Relaxed point defects in SiO2 (C2/m)

Each is one defect in a periodic cell, named by the atoms that it adds and removes. Nearby atoms may have rearranged, and its site needn't be the most stable one. Unless it was free, the lattice is the bulk crystal's, which may come from another functional.

One interstitial Li atom (LiO48Si24, net moment 1 μB), relaxed in r2SCAN with the lattice free:
73
Lattice="-10.4214 -0.0188 0.0125 2.8198 -7.4872 8.5931 16.0882 0.0686 17.2084" pbc="T T T"
O -1.375 -1.69 2.487
Si 0.203 -1.469 2.734
Si -2.917 -1.479 2.92
O 0.576 -1.951 4.232
O -3.112 -1.951 4.459
Si 0.378 -1.592 5.791
Si -2.742 -1.569 5.983
O 0.803 -0.06 6.063
O -1.16 -1.815 6.238
O -3.12 -0.029 6.281
O -3.775 -5.085 6.596
O 1.328 -2.57 6.64
O 1.68 -5.189 6.887
O -3.581 -2.488 6.997
Si -3.682 -3.928 7.718
Si 1.515 -3.766 7.693
O 2.837 -3.478 8.543
O -2.385 -4.204 8.62
O -5.001 -3.956 8.627
O 0.233 -3.932 8.629
Si -1.103 -3.861 9.52
Si 4.114 -3.675 9.499
O -1.215 -2.361 10.118
O 4.281 -2.333 10.377
O 3.903 -4.937 10.47
O -1.028 -4.912 10.737
O 6.782 -1.654 10.818
O 3.418 -7.407 11.139
Si 8.357 -1.443 11.128
O 1.461 -5.631 11.16
Si 5.249 -1.42 11.267
O -0.507 -7.412 11.396
Si 3.034 -5.873 11.437
Si -0.077 -5.873 11.602
O 8.673 -1.885 12.65
O 5.081 -1.808 12.828
O 3.387 -5.517 12.972
O -0.242 -5.492 13.167
Si 8.528 -1.526 14.218
Si 5.405 -1.534 14.378
Si 3.213 -5.992 14.505
O 8.971 0.007 14.464
Si 0.1 -5.967 14.671
O 6.979 -1.706 14.671
O 4.965 0.007 14.756
O 1.679 -5.777 14.968
O 9.457 -2.502 15.079
O 4.535 -2.505 15.296
O 4.177 -5.115 15.434
O 9.687 -5.056 15.701
Si 4.402 -3.773 16.293
Si 9.617 -3.553 16.294
O 5.769 -3.964 17.108
O 10.968 -3.208 17.089
O 13.589 -3.496 17.264
O 8.351 -3.448 17.27
Si 6.99 -3.633 18.092
Si 12.206 -3.473 18.077
O 12.047 -4.909 18.81
O 6.715 -2.268 18.895
O 7.128 -4.856 19.133
O 12.229 -2.312 19.195
O 11.575 -7.384 19.5
O 9.623 -5.598 19.528
O 7.657 -7.362 19.656
Si 11.201 -5.842 19.796
Si 8.085 -5.837 19.951
O 11.538 -5.488 21.338
O 7.908 -5.53 21.536
Si 11.382 -5.932 22.882
Si 8.27 -5.944 23.041
O 9.83 -5.743 23.343
Li 16.75 -6.93 24.675
